Relaxed structures: Nb4PdIn

In Nb4PdIn, a fraction x of the Nb atoms was replaced by Hf. Every composition used one cell of 12 atoms with 8 of these sites, and the atoms and the lattice relaxed.

Nb4PdIn (P2/m), relaxed in PBEsol (our DFT code):
{"group": "P2/m", "cell": {"a": 3.418, "b": 4.379, "c": 7.179, "beta": 103.71}, "sites": [["In", "1e", 0.5, 0.5, 0], ["Nb", "2m", 0.3334, 0, 0.6666], ["Nb", "2n", 0.1699, 0.5, 0.34], ["Pd", "1a", 0, 0, 0]]}

Nb4PdIn (P2/m), relaxed in BEEF-vdW (VASP):
{"group": "P2/m", "cell": {"a": 3.463, "b": 4.458, "c": 7.287, "beta": 103.68}, "sites": [["In", "1e", 0.5, 0.5, 0], ["Nb", "2m", 0.3324, 0, 0.6646], ["Nb", "2n", 0.1707, 0.5, 0.3416], ["Pd", "1a", 0, 0, 0]]}

Nb4PdIn (P2/m), relaxed in r2SCAN (our DFT code):
{"group": "P2/m", "cell": {"a": 3.461, "b": 4.406, "c": 7.235, "beta": 103.79}, "sites": [["In", "1e", 0.5, 0.5, 0], ["Nb", "2m", 0.3331, 0, 0.6662], ["Nb", "2n", 0.1703, 0.5, 0.3405], ["Pd", "1a", 0, 0, 0]]}

Nb4PdIn (started in P2/m), relaxed in HSE06 (our DFT code):
{"group": "Cmmm", "cell": {"a": 3.453, "b": 14.057, "c": 4.383}, "sites": [["In", "2c", 0, 0.5, 0.5], ["Nb", "4i", 0, 0.3324, 0], ["Nb", "4j", 0, 0.1708, 0.5], ["Pd", "2a", 0, 0, 0]]}

Nb4PdIn (P2/m), relaxed in HSEsol+SOC (our DFT code):
{"group": "P2/m", "cell": {"a": 3.43, "b": 4.344, "c": 7.175, "beta": 103.81}, "sites": [["In", "1e", 0.5, 0.5, 0], ["Nb", "2m", 0.3328, 0, 0.6657], ["Nb", "2n", 0.1704, 0.5, 0.3406], ["Pd", "1a", 0, 0, 0]]}

Nb4PdIn (P2/m), relaxed in WC (SIESTA):
{"group": "P2/m", "cell": {"a": 3.422, "b": 4.393, "c": 7.219, "beta": 103.7}, "sites": [["In", "1e", 0.5, 0.5, 0], ["Nb", "2m", 0.3334, 0, 0.6667], ["Nb", "2n", 0.1699, 0.5, 0.34], ["Pd", "1a", 0, 0, 0]]}

Hf2Nb2PdIn (Pm), relaxed in PBEsol (our DFT code):
{"group": "Pm", "cell": {"a": 3.765, "b": 4.292, "c": 7.123, "beta": 105.28}, "sites": [["Hf", "1a", 0.3371, 0, 0.6726], ["Hf", "1b", 0.1651, 0.5, 0.3313], ["In", "1b", 0.4979, 0.5, 0.996], ["Nb", "1a", 0.6697, 0, 0.3404], ["Nb", "1b", 0.8293, 0.5, 0.6574], ["Pd", "1a", 0.001, 0, 0.0023]]}

Hf2Nb2PdIn (Pm), relaxed in WC (SIESTA):
{"group": "Pm", "cell": {"a": 3.748, "b": 4.337, "c": 7.135, "beta": 105.21}, "sites": [["Hf", "1a", 0.3366, 0, 0.6725], ["Hf", "1b", 0.166, 0.5, 0.3324], ["In", "1b", 0.4979, 0.5, 0.996], ["Nb", "1a", 0.6695, 0, 0.3395], ["Nb", "1b", 0.8288, 0.5, 0.6572], ["Pd", "1a", 0.0011, 0, 0.0025]]}

Hf3NbPdIn (Pm), relaxed in PBEsol (our DFT code):
{"group": "Pm", "cell": {"a": 3.944, "b": 4.351, "c": 6.992, "beta": 106.38}, "sites": [["Hf", "1a", 0.334, 0, 0.6683], ["Hf", "1a", 0.6622, 0, 0.3242], ["Hf", "1b", 0.831, 0.5, 0.6618], ["In", "1b", 0.502, 0.5, 0.0039], ["Nb", "1b", 0.1704, 0.5, 0.3412], ["Pd", "1a", 0.0004, 0, 0.0007]]}

Hf3NbPdIn (Pm), relaxed in r2SCAN (our DFT code):
{"group": "Pm", "cell": {"a": 3.938, "b": 4.457, "c": 7.031, "beta": 106.25}, "sites": [["Hf", "1a", 0.3348, 0, 0.6692], ["Hf", "1a", 0.6622, 0, 0.3245], ["Hf", "1b", 0.8297, 0.5, 0.6598], ["In", "1b", 0.5022, 0.5, 0.0046], ["Nb", "1b", 0.1718, 0.5, 0.343], ["Pd", "1a", 0.9994, 0, 0.9989]]}

Hf4PdIn (P2/m), relaxed in PBEsol (our DFT code):
{"group": "P2/m", "cell": {"a": 4.441, "b": 4.461, "c": 6.495, "beta": 109.97}, "sites": [["Hf", "2m", 0.3358, 0, 0.6712], ["Hf", "2n", 0.1635, 0.5, 0.3273], ["In", "1e", 0.5, 0.5, 0], ["Pd", "1a", 0, 0, 0]]}

Hf4PdIn (P2/m), relaxed in BEEF-vdW (VASP):
{"group": "P2/m", "cell": {"a": 4.519, "b": 4.536, "c": 6.574, "beta": 110.08}, "sites": [["Hf", "2m", 0.3345, 0, 0.6688], ["Hf", "2n", 0.1646, 0.5, 0.3294], ["In", "1e", 0.5, 0.5, 0], ["Pd", "1a", 0, 0, 0]]}

Hf4PdIn (P2/m), relaxed in r2SCAN (our DFT code):
{"group": "P2/m", "cell": {"a": 4.559, "b": 4.535, "c": 6.432, "beta": 110.73}, "sites": [["Hf", "2m", 0.3356, 0, 0.6714], ["Hf", "2n", 0.1634, 0.5, 0.3265], ["In", "1e", 0.5, 0.5, 0], ["Pd", "1a", 0, 0, 0]]}

Hf4PdIn (P2/m), relaxed in HSE06 (our DFT code):
{"group": "P2/m", "cell": {"a": 4.603, "b": 4.575, "c": 6.405, "beta": 111.03}, "sites": [["Hf", "2m", 0.3351, 0, 0.6705], ["Hf", "2n", 0.1636, 0.5, 0.3269], ["In", "1e", 0.5, 0.5, 0], ["Pd", "1a", 0, 0, 0]]}

Hf4PdIn (P2/m), relaxed in HSEsol+SOC (our DFT code):
{"group": "P2/m", "cell": {"a": 4.555, "b": 4.524, "c": 6.348, "beta": 111.0}, "sites": [["Hf", "2m", 0.3354, 0, 0.671], ["Hf", "2n", 0.1633, 0.5, 0.3263], ["In", "1e", 0.5, 0.5, 0], ["Pd", "1a", 0, 0, 0]]}

Hf4PdIn (P2/m), relaxed in WC (SIESTA):
{"group": "P2/m", "cell": {"a": 4.443, "b": 4.457, "c": 6.517, "beta": 109.93}, "sites": [["Hf", "2m", 0.3354, 0, 0.6704], ["Hf", "2n", 0.1638, 0.5, 0.3277], ["In", "1e", 0.5, 0.5, 0], ["Pd", "1a", 0, 0, 0]]}
